Relaxed structures: I4/mcm Zr2Ni(110) on P63/mmc Ru(0001)

1 cell of Zr2Ni(110) on 4 of Ru(0001), with [1-11] along [11-20]; the film is strained by +3.1% and +2.5% in the plane and −3.0% along its normal. The learned potential PET-MAD placed the film on the substrate, for up to three pairs of terminations. DFT then relaxed up to 6 Å on each side of the interface, with the rest of the substrate held and the rest of the film rigid, and the same atoms of each slab alone.

The interface (6 Ni, 24 Ru and 12 Zr atoms), relaxed in r2SCAN+rVV10:
42
Lattice="5.3983 0 0 -2.6992 4.6751 0 0 0 38.4" pbc="T T F"
Ru 0.001 1.557 7.014
Ru 2.7 1.557 7.014
Ru -1.349 3.895 7.014
Ru 1.35 3.895 7.014
Ru 1.35 0.779 9.066
Ru 4.049 0.779 9.066
Ru 0 3.117 9.066
Ru 2.699 3.117 9.066
Ru -0.001 1.557 11.218
Ru 2.699 1.557 11.218
Ru -1.35 3.895 11.218
Ru 1.349 3.895 11.218
Ru 4.032 0.778 13.35
Ru -0.009 3.131 13.349
Ru 1.352 0.778 13.352
Ru 2.693 3.12 13.358
Ru 0.004 1.557 15.415
Ru 2.692 1.605 15.467
Ru -1.391 3.876 15.471
Ru 1.381 3.873 15.464
Ru 1.332 0.788 17.545
Ru 4.056 0.791 17.512
Ru -0.01 3.101 17.532
Ru 2.684 3.13 18.293
Zr 2.744 0.013 19.753
Zr -0.006 1.541 19.753
Zr 2.711 3.114 20.964
Ni 1.361 0.77 21.919
Ni 0.013 3.113 21.92
Zr 4.056 0.77 22.645
Zr 1.373 2.328 24.101
Zr -1.369 3.871 24.099
Zr 4.053 0.761 25.564
Ni 1.353 0.759 26.3
Ni 0.006 3.099 26.298
Zr 2.704 3.099 27.037
Zr -0.022 1.527 28.547
Zr 2.73 0 28.552
Zr 2.701 3.096 29.96
Ni 1.351 0.767 30.732
Ni 0 3.105 30.732
Zr 4.054 0.763 31.349

The strained slab of I4/mcm Zr2Ni(110) alone (6 Ni and 12 Zr atoms), relaxed in r2SCAN+rVV10:
18
Lattice="5.3983 0 0 -2.6992 4.6751 0 0 0 25.6" pbc="T T F"
Zr 2.797 0.031 7.125
Zr -0.081 1.473 7.126
Zr 2.708 3.089 8.243
Ni 1.359 0.75 9.092
Ni 0.011 3.088 9.091
Zr 4.059 0.751 9.879
Zr 1.384 2.322 11.292
Zr -1.361 3.851 11.292
Zr 4.061 0.75 12.776
Ni 1.361 0.748 13.512
Ni 0.014 3.088 13.51
Zr 2.712 3.088 14.249
Zr -0.014 1.516 15.759
Zr 0.039 4.664 15.764
Zr 2.709 3.084 17.172
Ni 1.359 0.756 17.944
Ni 0.008 3.094 17.944
Zr 4.062 0.752 18.561

The interface (6 Ni, 24 Ru and 12 Zr atoms), relaxed in r2SCAN+rVV10:
42
Lattice="5.3983 0 0 -2.6992 4.6751 0 0 0 38.4" pbc="T T F"
Ru 0.001 1.557 7.3
Ru 2.7 1.557 7.3
Ru -1.349 3.895 7.3
Ru 1.35 3.895 7.3
Ru 1.35 0.779 9.352
Ru 4.049 0.779 9.352
Ru 0 3.117 9.352
Ru 2.699 3.117 9.352
Ru -0.001 1.557 11.503
Ru 2.699 1.557 11.503
Ru -1.35 3.895 11.503
Ru 1.349 3.895 11.503
Ru 1.338 0.783 13.633
Ru 4.033 0.784 13.643
Ru -0.014 3.124 13.634
Ru 2.688 3.123 13.617
Ru -0.003 1.561 15.762
Ru 2.689 1.591 15.752
Ru -1.382 3.885 15.75
Ru 1.373 3.884 15.751
Ru 1.405 0.744 17.822
Ru 3.996 0.756 17.824
Ru -0.011 3.197 17.823
Ru 2.711 3.124 17.939
Zr 0.077 1.601 19.832
Ni 2.735 1.499 20
Ni 1.328 3.946 19.994
Zr -1.429 3.842 20.823
Zr 4.014 0.732 22.404
Zr 1.374 2.333 22.475
Zr -1.354 3.862 23.888
Ni 2.693 1.525 24.642
Ni 1.341 3.86 24.645
Zr -0.007 1.523 25.378
Zr 2.716 3.101 26.876
Zr -0.034 4.629 26.875
Zr -0.011 1.53 28.337
Ni 2.686 1.53 29.108
Ni 1.339 3.871 29.107
Zr -1.361 3.867 29.979
Zr 4.131 0.812 31.12
Zr 1.242 2.263 31.111

The strained slab of I4/mcm Zr2Ni(110) alone (6 Ni and 12 Zr atoms), relaxed in r2SCAN+rVV10:
18
Lattice="5.3983 0 0 -2.6992 4.6751 0 0 0 25.6" pbc="T T F"
Zr -0.035 1.533 7.094
Ni 1.314 3.87 7.645
Ni 2.662 1.532 7.675
Zr -1.386 3.867 8.455
Zr 4.034 0.76 9.846
Zr 1.294 2.301 9.847
Zr -1.385 3.87 11.388
Ni 2.665 1.533 12.083
Ni 1.313 3.868 12.086
Zr -0.035 1.531 12.819
Zr 2.689 3.109 14.317
Zr -0.062 4.636 14.316
Zr -0.038 1.537 15.778
Ni 2.659 1.537 16.548
Ni 1.312 3.878 16.547
Zr -1.389 3.875 17.42
Zr 4.104 0.819 18.561
Zr 1.214 2.271 18.552
